Relaxed point defects in BaGa2As2 (P21/c)

Each is one defect in a periodic cell, named by the atoms that it adds and removes. Nearby atoms may have rearranged, and its site needn't be the most stable one. Unless it was free, the lattice is the bulk crystal's, which may come from another functional.

One interstitial Ga atom (As24Ba12Ga25, charge -3), loosely relaxed in r2SCAN+rVV10:
61
Lattice="0 -9.8879 0 -10.7439 0 6.8907 -11.684 0 -6.8893" pbc="T T T"
Ba -12.835 -3.84 -5.489
Ga -9.083 -5.038 -5.119
Ba -12.056 -8.935 -4.994
Ga -9.438 -2.063 -4.336
As -10.937 -6.193 -3.941
As -15.104 -8.19 -3.844
As -7.361 -8.072 -3.723
As -15.482 -3.954 -3.526
As -8.077 -3.86 -3.16
As -11.608 -1.708 -3.154
Ga -9.59 -7.861 -2.508
Ga -17.17 -7.698 -2.47
Ba -14.734 -1.169 -2.031
Ga -9.964 -4.946 -1.936
Ba -7.22 -1.01 -1.877
Ga -17.119 -4.695 -1.797
Ga -3.385 -9.704 -1.709
Ba -13.361 -6.604 -1.732
Ga -18.386 -9.686 -1.631
Ga -10.765 -9.854 -1.519
Ba -6.126 -5.935 -1.512
Ga -11.622 -3.342 -1.293
Ga -18.447 -2.767 -0.932
Ga -3.818 -2.886 -0.848
As -14.03 -3.928 -0.528
As -5.26 -8.83 -0.29
As -16.423 -6.672 -0.33
As -9.16 -6.631 -0.305
As -1.705 -6.719 -0.245
As -12.681 -9.35 -0.003
As -20.11 -8.742 -0.043
As -2.3 -1.075 0.18
As -17.086 -0.939 0.225
As -6.057 -3.202 0.277
As -20.577 -3.107 0.331
As -9.398 -0.819 0.353
Ga -12.578 -2.205 0.582
Ga -18.557 -6.983 0.935
Ga -3.904 -7.043 0.879
Ga -11.414 -6.902 0.939
Ga -12.627 -4.775 1.51
Ba -16.311 -3.878 1.549
Ba -9.281 -3.781 1.583
Ga -4.155 -0.199 1.583
Ga -5.212 -5.108 1.698
Ga -18.888 -0.105 1.745
Ba -15.114 -8.783 1.97
Ba -7.673 -8.634 1.96
Ga -11.236 -0.119 1.963
Ga -5.404 -2.145 2.433
Ga -12.568 -2.131 2.993
As -10.666 -7.798 3.151
As -14.261 -5.871 3.204
As -6.923 -5.838 3.379
As -14.931 -1.761 3.803
As -7.481 -1.735 3.781
Ga -12.846 -7.679 4.357
As -11.226 -3.62 4.385
Ba -10.344 -0.738 5.123
Ga -13.195 -4.774 5.181
Ba -9.39 -5.94 5.506

One interstitial Ga atom (As24Ba12Ga25, charge +2, atomic moments summing to 0.6 μB), loosely relaxed in r2SCAN+rVV10:
61
Lattice="0 -9.8879 0 -10.7439 0 6.8907 -11.684 0 -6.8893" pbc="T T T"
Ba -13.064 -3.921 -5.365
Ba -11.978 -8.849 -4.983
Ga -9.272 -5.086 -5.046
Ga -9.572 -2.101 -4.3
As -14.96 -8.139 -3.783
As -7.497 -8.103 -3.728
As -11.1 -5.978 -3.599
As -15.619 -3.965 -3.26
As -8.085 -3.889 -3.203
As -11.755 -1.799 -3.132
Ga -9.683 -7.786 -2.579
Ga -17.086 -7.835 -2.502
Ba -7.083 -1.062 -2.023
Ba -14.772 -1.119 -1.95
Ga -10.99 -9.718 -1.765
Ga -17.417 -4.804 -1.751
Ga -3.348 -9.789 -1.7
Ga -9.898 -4.808 -1.726
Ga -18.377 -9.757 -1.609
Ba -13.69 -6.03 -1.569
Ba -6.181 -6.02 -1.487
Ga -3.526 -2.843 -0.979
Ga -11.157 -2.83 -0.941
Ga -18.657 -2.853 -0.848
As -12.851 -8.96 -0.255
As -5.171 -8.868 -0.27
As -16.628 -6.717 -0.312
As -1.583 -6.723 -0.302
As -20.207 -8.858 -0.188
As -9.217 -6.751 -0.198
As -9.685 -0.928 0.026
As -5.677 -3.183 0.234
As -2.167 -1.047 0.191
As -13.317 -3.231 0.268
As -17.212 -1.082 0.267
As -20.81 -3.16 0.375
Ga -11.513 -7.198 0.81
Ga -3.77 -7.075 0.881
Ga -18.762 -7.061 0.957
Ba -8.587 -3.507 1.322
Ba -16.299 -3.95 1.549
Ga -11.503 -0.229 1.532
Ga -4.009 -0.181 1.629
Ga -12.629 -5.162 1.728
Ga -5.065 -5.137 1.725
Ga -19.056 -0.155 1.701
Ba -7.545 -9.029 1.921
Ba -15.276 -8.826 1.96
Ga -9.538 -6.222 2.393
Ga -12.753 -2.174 2.441
Ga -5.293 -2.138 2.501
As -10.758 -8.238 3.139
As -6.91 -6.031 3.213
As -14.359 -6.014 3.317
As -11.19 -4.045 3.471
As -14.849 -1.809 3.712
As -7.432 -1.801 3.8
Ga -12.89 -7.783 4.404
Ba -10.432 -1.171 4.955
Ga -13.022 -4.818 5.077
Ba -9.307 -5.929 5.597

One interstitial Ga atom (As24Ba12Ga25, charge -2, atomic moments summing to 0.5 μB), loosely relaxed in r2SCAN+rVV10:
61
Lattice="0 -9.8879 0 -10.7439 0 6.8907 -11.684 0 -6.8893" pbc="T T T"
Ba -12.864 -3.86 -5.491
Ga -9.094 -5.045 -5.092
Ba -12.041 -8.912 -5.027
Ga -9.459 -2.042 -4.316
As -15.083 -8.186 -3.864
As -10.954 -6.159 -3.883
As -7.367 -8.068 -3.717
As -15.501 -3.926 -3.489
As -11.639 -1.674 -3.171
As -8.101 -3.843 -3.144
Ga -9.576 -7.832 -2.503
Ga -17.148 -7.733 -2.496
Ba -14.736 -1.12 -2.023
Ga -9.95 -4.906 -1.892
Ba -7.218 -1.011 -1.868
Ga -17.154 -4.726 -1.802
Ga -3.384 -9.746 -1.731
Ba -13.405 -6.545 -1.717
Ga -18.374 -9.708 -1.632
Ga -10.755 -9.824 -1.527
Ba -6.134 -5.928 -1.507
Ga -11.712 -3.337 -1.379
Ga -3.822 -2.902 -0.865
Ga -18.471 -2.787 -0.919
As -14.008 -3.873 -0.484
As -5.252 -8.818 -0.316
As -16.444 -6.704 -0.344
As -1.675 -6.731 -0.278
As -9.156 -6.621 -0.298
As -20.102 -8.746 -0.067
As -12.634 -9.173 0.022
As -2.307 -1.096 0.169
As -17.097 -0.965 0.236
As -6.043 -3.197 0.291
As -20.593 -3.114 0.37
As -9.457 -0.873 0.369
Ga -12.415 -2.043 0.518
Ga -18.564 -6.993 0.934
Ga -3.867 -7.044 0.852
Ga -11.359 -6.867 0.994
Ga -12.74 -4.763 1.559
Ba -16.355 -3.92 1.551
Ba -9.195 -3.836 1.589
Ga -4.148 -0.187 1.562
Ga -5.175 -5.103 1.702
Ga -18.901 -0.101 1.742
Ba -15.164 -8.801 1.973
Ba -7.655 -8.707 1.963
Ga -11.245 -0.085 2.013
Ga -5.407 -2.124 2.443
Ga -12.569 -2.191 2.929
As -10.642 -7.805 3.194
As -14.3 -5.91 3.222
As -6.898 -5.891 3.335
As -14.925 -1.804 3.767
As -7.486 -1.759 3.793
Ga -12.849 -7.713 4.34
As -11.222 -3.676 4.316
Ba -10.339 -0.799 5.145
Ga -13.198 -4.8 5.166
Ba -9.334 -5.917 5.516

One interstitial As atom (As25Ba12Ga24, charge +1), loosely relaxed in r2SCAN+rVV10:
61
Lattice="0 -9.8879 0 -10.7439 0 6.8907 -11.684 0 -6.8893" pbc="T T T"
Ba -12.946 -3.953 -5.43
Ba -11.966 -8.871 -4.946
Ga -8.841 -5.689 -4.296
Ga -9.551 -2.229 -4.303
As -14.914 -8.048 -3.788
As -7.517 -7.998 -3.773
As -11.112 -6.075 -3.528
As -15.468 -3.832 -3.37
As -11.717 -1.838 -3.13
As -8.107 -3.776 -2.963
Ga -17.06 -7.72 -2.568
Ga -9.689 -7.899 -2.408
Ba -14.703 -1.012 -1.981
Ga -17.3 -4.671 -1.871
Ba -7.207 -0.908 -1.854
Ga -18.358 -9.678 -1.749
Ga -3.41 -9.726 -1.655
Ga -10.931 -9.864 -1.633
Ga -10.007 -4.808 -1.633
Ba -13.649 -5.915 -1.503
Ba -6.087 -5.918 -1.471
Ga -18.504 -2.604 -1.062
Ga -3.677 -2.836 -0.897
Ga -11.264 -2.85 -0.846
As -20.28 -8.95 -0.286
As -12.731 -8.821 -0.269
As -16.524 -6.719 -0.318
As -9.106 -6.726 -0.289
As -1.637 -6.72 -0.324
As -5.213 -8.779 -0.207
As -20.711 -3.084 0.247
As -2.203 -1.061 0.192
As -17.146 -0.909 0.204
As -19.06 -4.919 0.326
As -13.429 -3.144 0.311
As -5.844 -3.114 0.297
As -9.758 -1.111 0.257
Ga -18.679 -7.405 0.667
Ga -11.308 -7.037 0.871
Ga -3.788 -6.99 0.898
Ba -8.773 -3.914 1.508
Ba -16.282 -3.797 1.614
Ga -19.078 -0.25 1.646
Ga -11.602 -0.149 1.626
Ga -4.009 -0.094 1.641
Ga -12.598 -5.085 1.742
Ga -5.056 -5.039 1.745
Ba -7.756 -8.761 1.914
Ba -15.155 -8.838 1.958
Ga -12.898 -2.074 2.511
Ga -5.301 -2.034 2.467
As -10.782 -8.133 3.06
As -14.37 -5.995 3.261
As -6.849 -5.943 3.267
As -11.388 -3.857 3.557
As -7.484 -1.671 3.631
As -15.007 -1.741 3.808
Ga -12.894 -7.782 4.353
Ba -10.515 -1.055 4.838
Ga -13.155 -4.779 5.093
Ba -9.595 -6.061 5.215

One interstitial As atom (As25Ba12Ga24, charge +3), loosely relaxed in r2SCAN+rVV10:
61
Lattice="0 -9.8879 0 -10.7439 0 6.8907 -11.684 0 -6.8893" pbc="T T T"
Ba -13.173 -4.017 -5.375
Ba -11.943 -8.905 -4.998
Ga -9.157 -4.89 -4.603
Ga -9.578 -2.041 -4.201
As -14.826 -8.052 -3.781
As -7.464 -7.97 -3.847
As -11.016 -6.051 -3.706
As -15.609 -3.819 -3.147
As -11.78 -1.832 -3.13
As -8.065 -3.665 -2.908
Ga -16.997 -7.871 -2.665
Ga -9.616 -7.839 -2.546
Ga -17.255 -5.116 -1.998
Ba -14.683 -0.963 -1.903
Ba -7.142 -0.798 -1.838
Ga -10.935 -9.785 -1.698
Ga -18.342 -9.709 -1.727
Ga -9.963 -4.836 -1.676
Ga -3.407 -9.731 -1.606
Ba -13.484 -5.879 -1.513
Ba -6.07 -5.94 -1.461
Ga -11.278 -2.867 -0.893
Ga -3.717 -2.846 -0.894
Ga -18.821 -2.424 -0.777
As -16.422 -6.839 -0.383
As -20.192 -8.852 -0.261
As -12.71 -8.782 -0.273
As -9.078 -6.772 -0.339
As -1.611 -6.719 -0.331
As -5.179 -8.76 -0.12
As -18.948 -4.848 0.011
As -9.781 -1.13 0.163
As -2.229 -1.107 0.231
As -13.418 -3.169 0.323
As -17.177 -1.009 0.254
As -20.889 -3.126 0.397
As -5.874 -3.108 0.355
Ga -18.549 -7.344 0.702
Ga -11.261 -7.039 0.878
Ga -3.729 -6.991 0.926
Ba -8.849 -3.95 1.485
Ga -11.598 -0.176 1.582
Ba -16.214 -3.883 1.669
Ga -19.031 -0.145 1.717
Ga -3.989 -0.117 1.699
Ga -12.557 -5.091 1.768
Ga -5.051 -5.036 1.768
Ba -7.823 -8.959 1.887
Ba -15.09 -8.89 1.982
Ga -12.898 -2.076 2.513
Ga -5.324 -2.053 2.556
As -10.772 -8.178 3.045
As -6.865 -6.126 3.124
As -14.335 -6.044 3.256
As -11.404 -3.821 3.603
As -7.5 -1.855 3.796
As -15.008 -1.74 3.819
Ga -12.875 -7.809 4.366
Ba -10.587 -1.008 4.875
Ba -9.637 -6.077 5.13
Ga -13.172 -4.787 5.098

One interstitial As atom (As25Ba12Ga24, charge -1), loosely relaxed in r2SCAN+rVV10:
61
Lattice="0 -9.8879 0 -10.7439 0 6.8907 -11.684 0 -6.8893" pbc="T T T"
Ba -13.015 -3.954 -5.409
Ga -9.267 -5.09 -5.115
Ba -12.049 -8.836 -4.798
Ga -9.583 -2.105 -4.335
As -15.084 -8.06 -3.804
As -7.419 -8.076 -3.794
As -11.036 -6.005 -3.62
As -15.713 -3.807 -3.407
As -8.051 -3.877 -3.296
As -11.733 -1.803 -3.069
Ga -9.517 -7.775 -2.562
Ga -17.2 -7.782 -2.53
Ba -14.856 -1.004 -2.082
Ba -7.168 -1.047 -2.017
Ga -9.82 -4.792 -1.762
Ga -17.452 -4.75 -1.831
Ga -3.408 -9.803 -1.667
Ga -10.784 -9.718 -1.708
Ba -13.715 -5.636 -1.691
Ga -18.488 -9.74 -1.641
Ba -6.117 -5.924 -1.568
Ga -11.134 -2.856 -0.889
Ga -18.705 -2.829 -0.914
Ga -3.777 -2.904 -0.841
As -12.554 -8.297 -0.744
As -16.605 -6.651 -0.38
As -5.287 -8.818 -0.338
As -8.979 -6.703 -0.33
As -1.666 -6.824 -0.247
As -20.246 -8.844 -0.099
As -9.653 -1.05 0.141
As -17.252 -1.072 0.2
As -20.826 -3.193 0.341
As -6.018 -3.181 0.281
As -2.339 -1.104 0.303
As -13.206 -0.406 0.416
As -13.179 -3.324 0.486
Ga -11.143 -7.053 0.877
Ga -3.89 -7.058 0.861
Ga -18.738 -7.024 0.906
Ba -16.225 -3.894 1.496
Ba -9.007 -3.933 1.556
Ga -4.202 -0.098 1.605
Ga -5.212 -5.109 1.696
Ga -19.026 -0.153 1.709
Ba -7.737 -8.87 1.892
Ba -15.327 -8.653 1.896
Ga -12.406 -5.229 1.91
Ga -11.319 -0.475 1.895
Ga -5.527 -2.039 2.449
Ga -12.67 -2.321 2.764
As -10.738 -8.256 3.069
As -6.978 -6.003 3.24
As -14.286 -6.046 3.317
As -14.888 -1.849 3.794
As -7.629 -1.761 3.772
As -11.297 -4.044 3.923
Ga -12.853 -7.882 4.376
Ba -10.531 -1.071 5.109
Ga -13.196 -4.889 5.242
Ba -9.409 -6.084 5.432

One interstitial As atom (As25Ba12Ga24, charge -3), loosely relaxed in r2SCAN+rVV10:
61
Lattice="0 -9.8879 0 -10.7439 0 6.8907 -11.684 0 -6.8893" pbc="T T T"
Ba -12.929 -3.902 -5.394
Ba -11.977 -9.069 -5.083
Ga -9.063 -5.129 -5.039
Ga -9.478 -2.076 -4.273
As -10.985 -6.318 -4.177
As -14.86 -8.105 -3.818
As -7.251 -8.134 -3.794
As -15.442 -3.822 -3.312
As -8.173 -3.847 -3.065
As -11.655 -1.803 -3.063
Ga -9.5 -7.814 -2.723
Ga -16.989 -7.829 -2.519
Ga -10.194 -4.966 -1.875
Ba -14.632 -0.972 -1.944
Ba -13.468 -5.914 -1.777
Ba -7.348 -0.939 -1.821
Ga -18.306 -9.78 -1.658
Ga -3.685 -9.756 -1.665
Ga -10.787 -9.73 -1.665
Ga -17.138 -4.816 -1.743
Ba -6.046 -5.922 -1.529
Ga -3.78 -2.885 -0.977
Ga -18.476 -2.883 -0.905
Ga -11.178 -2.942 -0.757
As -8.956 -6.737 -0.546
As -1.757 -6.665 -0.357
As -12.59 -8.674 -0.284
As -16.341 -6.765 -0.337
As -20.061 -8.8 -0.164
As -5.349 -8.813 -0.067
As -2.296 -1.101 0.065
As -13.548 -3.108 0.207
As -17.115 -1.06 0.215
As -5.889 -3.143 0.33
As -20.6 -3.227 0.397
As -9.737 -0.937 0.353
Ga -11.157 -6.767 0.504
Ga -18.51 -7.04 0.891
Ga -3.847 -6.996 0.934
Ba -16.406 -3.974 1.546
Ba -8.842 -3.931 1.504
Ga -12.559 -4.993 1.553
Ga -11.675 -0.13 1.615
Ga -18.896 -0.148 1.704
Ga -4.009 -0.145 1.655
Ga -5.085 -5.052 1.821
Ba -15.053 -8.908 1.869
Ba -7.808 -8.911 2.089
Ga -13.045 -2.008 2.445
Ga -5.274 -2.091 2.515
As -9.966 -6.829 2.633
As -14.325 -6.004 3.103
As -6.763 -5.985 3.408
As -11.497 -3.732 3.483
As -11.086 -8.659 3.578
As -7.399 -1.893 3.779
As -15.199 -1.771 3.754
Ga -13.172 -7.802 4.449
Ga -13.202 -4.76 4.973
Ba -10.256 -1.347 5.13
Ba -9.44 -6.01 5.572

One interstitial As atom (As25Ba12Ga24, charge +2, atomic moments summing to 0.5 μB), loosely relaxed in r2SCAN+rVV10:
61
Lattice="0 -9.8879 0 -10.7439 0 6.8907 -11.684 0 -6.8893" pbc="T T T"
Ba -13.054 -3.963 -5.4
Ba -11.96 -8.871 -4.971
Ga -8.742 -5.65 -4.255
Ga -9.567 -2.221 -4.274
As -14.878 -8.042 -3.782
As -7.513 -7.935 -3.82
As -11.044 -6.046 -3.617
As -15.546 -3.828 -3.247
As -11.738 -1.837 -3.136
As -8.08 -3.728 -2.93
Ga -17.034 -7.762 -2.595
Ga -9.696 -7.888 -2.442
Ba -14.688 -0.991 -1.959
Ga -17.357 -4.801 -1.853
Ba -7.19 -0.856 -1.858
Ga -18.347 -9.705 -1.769
Ga -9.997 -4.806 -1.656
Ga -10.942 -9.857 -1.65
Ga -3.412 -9.717 -1.643
Ba -13.571 -5.901 -1.519
Ba -6.053 -5.909 -1.451
Ga -18.595 -2.59 -0.998
Ga -11.274 -2.849 -0.86
Ga -3.689 -2.83 -0.904
As -16.481 -6.739 -0.35
As -20.258 -8.913 -0.318
As -12.723 -8.807 -0.274
As -9.096 -6.737 -0.315
As -1.642 -6.704 -0.329
As -5.202 -8.773 -0.171
As -9.765 -1.116 0.232
As -2.202 -1.067 0.193
As -17.17 -0.958 0.2
As -19.087 -4.877 0.305
As -13.43 -3.15 0.311
As -20.773 -3.092 0.298
As -5.842 -3.103 0.323
Ga -18.62 -7.406 0.603
Ga -11.289 -7.036 0.873
Ga -3.773 -6.987 0.919
Ba -8.798 -3.927 1.483
Ga -19.106 -0.242 1.627
Ga -11.602 -0.15 1.614
Ga -12.591 -5.087 1.743
Ba -16.252 -3.817 1.653
Ga -3.983 -0.097 1.662
Ga -5.06 -5.032 1.783
Ba -7.793 -8.813 1.906
Ba -15.132 -8.845 1.956
Ga -12.909 -2.067 2.505
Ga -5.287 -2.037 2.497
As -10.782 -8.142 3.059
As -6.867 -6 3.24
As -14.364 -6.007 3.253
As -11.397 -3.838 3.555
As -7.478 -1.745 3.665
As -15.014 -1.724 3.809
Ga -12.893 -7.781 4.355
Ba -10.536 -1.05 4.835
Ga -13.161 -4.769 5.083
Ba -9.626 -6.042 5.183

One interstitial As atom (As25Ba12Ga24, charge -2, atomic moments summing to 0.4 μB), loosely relaxed in r2SCAN+rVV10:
61
Lattice="0 -9.8879 0 -10.7439 0 6.8907 -11.684 0 -6.8893" pbc="T T T"
Ba -12.991 -3.912 -5.428
Ba -11.967 -8.927 -5.062
Ga -9.092 -5.136 -5.051
Ga -9.483 -2.061 -4.308
As -11.007 -6.156 -3.922
As -14.859 -8.084 -3.801
As -7.272 -8.136 -3.79
As -15.456 -3.82 -3.285
As -8.104 -3.815 -3.128
As -11.684 -1.78 -3.143
Ga -9.496 -7.822 -2.689
Ga -17.001 -7.831 -2.531
Ba -14.643 -0.961 -1.955
Ga -10.021 -4.87 -1.86
Ga -17.181 -4.83 -1.76
Ba -7.304 -0.951 -1.839
Ga -18.319 -9.783 -1.671
Ga -10.81 -9.746 -1.701
Ba -13.503 -5.883 -1.686
Ga -3.669 -9.757 -1.646
Ba -6.037 -5.919 -1.527
Ga -3.744 -2.86 -0.959
Ga -18.506 -2.897 -0.903
Ga -11.244 -2.907 -0.883
As -8.974 -6.712 -0.542
As -1.717 -6.678 -0.364
As -12.588 -8.698 -0.286
As -16.388 -6.769 -0.331
As -20.083 -8.801 -0.18
As -5.346 -8.799 -0.065
As -2.278 -1.059 0.108
As -13.511 -3.117 0.21
As -17.125 -1.072 0.2
As -5.869 -3.141 0.332
As -9.797 -1.077 0.273
As -20.629 -3.247 0.404
Ga -11.185 -6.799 0.525
Ga -18.546 -7.05 0.902
Ga -3.821 -6.995 0.932
Ba -16.366 -3.973 1.525
Ba -8.822 -3.975 1.522
Ga -12.569 -5.022 1.592
Ga -11.675 -0.172 1.604
Ga -18.902 -0.142 1.681
Ga -4.017 -0.125 1.671
Ga -5.059 -5.046 1.819
Ba -15.06 -8.912 1.879
Ba -7.837 -8.967 2.052
Ga -5.28 -2.087 2.523
Ga -13.025 -2.029 2.463
As -9.977 -6.87 2.619
As -14.324 -6.009 3.134
As -6.76 -6.008 3.36
As -11.474 -3.753 3.482
As -11.071 -8.712 3.565
As -7.417 -1.896 3.782
As -15.166 -1.781 3.759
Ga -13.144 -7.824 4.451
Ga -13.181 -4.761 4.99
Ba -10.273 -1.361 5.162
Ba -9.401 -5.986 5.518

Ba in place of one Ga atom (As24Ba13Ga23, charge +1), relaxed in r2SCAN+rVV10:
60
Lattice="0 -9.8879 0 -10.7439 0 6.8907 -11.684 0 -6.8893" pbc="T T T"
Ba -13.116 -3.99 -5.377
Ga -9.374 -5.105 -5.258
Ba -12.159 -8.865 -5.211
Ga -9.738 -2.178 -4.352
As -7.399 -8.172 -3.767
As -14.926 -8.156 -3.744
As -11.124 -6.108 -3.648
As -8.143 -4.065 -3.237
As -15.588 -3.897 -3.197
As -11.873 -1.904 -3.204
Ga -8.867 -6.554 -2.804
Ga -17.077 -7.854 -2.481
Ba -10.363 -9.24 -1.948
Ba -7.055 -1.283 -1.871
Ba -14.724 -1.019 -1.879
Ga -3.43 -9.774 -1.678
Ga -17.381 -4.847 -1.725
Ga -10.152 -4.614 -1.662
Ga -18.366 -9.791 -1.606
Ba -13.659 -5.957 -1.479
Ba -5.867 -5.954 -1.415
Ga -18.65 -2.885 -0.875
Ga -3.717 -2.905 -0.909
Ga -11.289 -2.594 -0.877
As -1.691 -6.726 -0.371
As -16.578 -6.762 -0.279
As -9.042 -6.597 -0.287
As -20.216 -8.872 -0.183
As -5.251 -8.888 -0.204
As -12.828 -8.735 -0.136
As -2.272 -1.139 0.167
As -20.872 -3.161 0.279
As -13.386 -3.127 0.333
As -17.243 -1.105 0.313
As -5.839 -3.239 0.39
As -9.649 -1.225 0.395
Ga -18.742 -7.096 0.879
Ga -11.299 -7.008 0.878
Ga -3.797 -7.104 0.96
Ba -16.305 -3.982 1.523
Ga -11.536 -0.11 1.577
Ba -8.78 -4 1.658
Ga -19.11 -0.224 1.692
Ga -4.058 -0.2 1.669
Ga -12.51 -5.032 1.759
Ba -7.739 -8.895 1.925
Ga -5.068 -5.155 1.865
Ba -15.199 -8.93 1.977
Ga -12.819 -2.063 2.52
Ga -5.343 -2.123 2.582
As -10.701 -8.084 3.077
As -14.31 -6.042 3.175
As -6.864 -6.095 3.32
As -11.366 -3.855 3.657
As -14.974 -1.839 3.766
As -7.479 -1.8 3.825
Ga -12.87 -7.824 4.3
Ba -10.497 -1.016 4.859
Ga -13.176 -4.808 5.052
Ba -9.458 -6.013 5.345

Ba in place of one Ga atom (As24Ba13Ga23, charge -1), loosely relaxed in r2SCAN+rVV10:
60
Lattice="0 -9.8879 0 -10.7439 0 6.8907 -11.684 0 -6.8893" pbc="T T T"
Ba -13.029 -3.896 -5.393
Ba -11.933 -8.42 -5.104
Ga -9.357 -5.063 -4.98
Ga -9.645 -1.969 -4.413
As -14.922 -8.087 -3.788
As -7.408 -8.064 -3.791
As -11.855 -1.244 -3.646
As -11.094 -5.874 -3.365
As -15.522 -3.882 -3.226
As -8.16 -3.8 -3.167
Ga -17.09 -7.839 -2.546
Ga -9.518 -7.796 -2.471
Ba -14.719 -0.956 -1.96
Ba -7.242 -0.964 -1.903
Ga -17.336 -4.845 -1.783
Ga -3.421 -9.774 -1.681
Ga -10.857 -9.729 -1.749
Ga -18.354 -9.804 -1.648
Ba -6.014 -5.946 -1.516
Ba -13.796 -6.087 -1.397
Ga -9.487 -5.098 -1.424
Ba -11.51 -3.039 -1.295
Ga -18.626 -2.904 -0.895
Ga -3.72 -2.819 -0.942
As -1.661 -6.621 -0.412
As -16.653 -6.815 -0.308
As -20.184 -8.835 -0.248
As -12.628 -8.816 -0.24
As -5.18 -8.813 -0.195
As -8.802 -7.088 -0.184
As -17.18 -1.121 0.213
As -2.21 -1.074 0.178
As -9.633 -1.032 0.212
As -20.791 -3.198 0.323
As -5.855 -3.157 0.331
As -13.9 -3.278 0.534
Ga -18.83 -7.029 0.924
Ga -11.12 -7.032 0.875
Ga -3.77 -7.014 0.898
Ba -8.803 -3.992 1.537
Ba -16.619 -4.145 1.585
Ga -11.503 -0.198 1.616
Ga -3.997 -0.156 1.642
Ga -18.959 -0.124 1.647
Ga -12.554 -5.059 1.701
Ga -5.044 -5.073 1.781
Ba -15.161 -8.941 1.911
Ba -7.644 -9.007 2.007
Ga -12.934 -2.086 2.483
Ga -5.319 -2.106 2.544
As -10.697 -8.136 3.109
As -14.3 -6.095 3.171
As -6.831 -6.054 3.244
As -11.385 -3.831 3.582
As -7.492 -1.867 3.797
As -15.068 -1.761 3.773
Ga -12.853 -7.844 4.323
Ga -13.203 -4.752 5.008
Ba -10.485 -1.044 4.957
Ba -9.387 -5.93 5.324

Ba in place of one Ga atom (As24Ba13Ga23, charge -3), loosely relaxed in r2SCAN+rVV10:
60
Lattice="0 -9.8879 0 -10.7439 0 6.8907 -11.684 0 -6.8893" pbc="T T T"
Ba -13.109 -4.074 -5.397
Ba -11.925 -8.963 -5.181
Ga -9.338 -4.992 -5.192
Ga -9.837 -1.991 -4.394
As -6.824 -6.879 -3.984
As -14.839 -8.108 -3.802
As -11.072 -6.158 -3.752
Ga -8.849 -7.831 -3.284
As -8.28 -3.733 -3.29
As -15.644 -3.795 -3.189
As -12.038 -2.073 -3.167
Ga -17.042 -7.882 -2.596
Ga -17.468 -4.85 -1.867
Ga -9.96 -4.92 -1.873
Ba -7.246 -1.008 -1.921
Ba -14.742 -0.954 -1.819
Ga -3.404 -9.798 -1.676
Ba -10.945 -9.353 -1.732
Ga -18.335 -9.818 -1.61
Ba -13.509 -5.81 -1.541
Ba -6.108 -5.788 -1.327
Ga -18.802 -2.953 -0.953
Ga -11.24 -2.914 -0.946
Ga -3.733 -2.919 -0.862
As -16.488 -6.7 -0.492
As -9.111 -6.832 -0.407
As -1.583 -6.808 -0.367
As -5.212 -8.783 -0.252
As -20.027 -8.782 -0.081
As -17.26 -1.335 0.117
As -13.069 -8.565 0.245
As -20.999 -3.145 0.238
As -2.281 -1.138 0.206
As -13.38 -3.176 0.398
As -5.896 -3.116 0.408
As -9.771 -1.298 0.373
Ga -18.637 -6.847 0.734
Ga -3.726 -7.028 0.899
Ga -11.218 -6.974 0.971
Ba -8.936 -4.123 1.548
Ba -16.376 -4.051 1.588
Ga -11.597 -0.132 1.664
Ga -4.045 -0.119 1.656
Ba -7.774 -8.968 1.827
Ga -5.032 -5.063 1.829
Ga -12.483 -5.029 1.874
Ga -18.927 -0.134 1.948
Ba -15.587 -9.042 2.047
Ga -12.847 -2.086 2.592
Ga -5.378 -2.022 2.595
As -10.634 -8.124 3.137
As -6.859 -6.174 3.12
As -14.25 -6.082 3.257
As -11.339 -3.803 3.771
As -15.029 -1.88 3.828
As -7.566 -1.78 3.753
Ga -12.84 -7.872 4.284
Ba -10.46 -0.965 4.956
Ga -13.151 -4.855 5.118
Ba -9.34 -5.983 5.38

Ba in place of one Ga atom (As24Ba13Ga23, charge -2, atomic moments summing to 0.5 μB), loosely relaxed in r2SCAN+rVV10:
60
Lattice="0 -9.8879 0 -10.7439 0 6.8907 -11.684 0 -6.8893" pbc="T T T"
Ba -13.103 -4.078 -5.402
Ba -11.96 -8.956 -5.178
Ga -9.319 -5.005 -5.218
Ga -9.85 -2.073 -4.362
As -6.848 -6.978 -4.008
As -14.847 -8.122 -3.799
As -11.044 -6.165 -3.762
Ga -8.908 -7.787 -3.275
As -8.255 -3.766 -3.304
As -15.617 -3.804 -3.216
As -12.034 -2.068 -3.16
Ga -17.031 -7.87 -2.58
Ba -7.237 -1.007 -1.958
Ga -9.953 -4.916 -1.868
Ga -17.42 -4.825 -1.826
Ba -14.793 -0.976 -1.812
Ga -3.394 -9.81 -1.669
Ba -10.932 -9.374 -1.737
Ga -18.339 -9.794 -1.597
Ba -13.501 -5.828 -1.551
Ba -6.081 -5.801 -1.363
Ga -18.747 -2.905 -0.898
Ga -11.231 -2.913 -0.933
Ga -3.735 -2.924 -0.861
As -16.468 -6.71 -0.474
As -9.096 -6.838 -0.429
As -1.594 -6.802 -0.364
As -5.213 -8.796 -0.257
As -20.086 -8.75 -0.142
As -13.048 -8.571 0.206
As -2.273 -1.153 0.203
As -20.971 -3.117 0.251
As -17.315 -1.204 0.291
As -13.384 -3.175 0.384
As -5.907 -3.122 0.393
As -9.755 -1.298 0.386
Ga -18.635 -6.862 0.704
Ga -3.741 -7.04 0.902
Ga -11.213 -6.978 0.953
Ba -16.366 -4.074 1.58
Ba -8.91 -4.127 1.554
Ga -4.042 -0.133 1.648
Ga -11.593 -0.126 1.656
Ba -7.76 -8.947 1.842
Ga -5.049 -5.073 1.829
Ga -12.49 -5.036 1.857
Ga -19.153 -0.108 1.879
Ba -15.457 -9.034 2.092
Ga -12.853 -2.084 2.58
Ga -5.375 -2.035 2.576
As -10.63 -8.113 3.127
As -6.854 -6.14 3.19
As -14.245 -6.085 3.255
As -11.351 -3.8 3.749
As -15.03 -1.893 3.827
As -7.531 -1.779 3.79
Ga -12.827 -7.87 4.293
Ba -10.467 -0.967 4.93
Ga -13.155 -4.852 5.114
Ba -9.377 -5.94 5.368
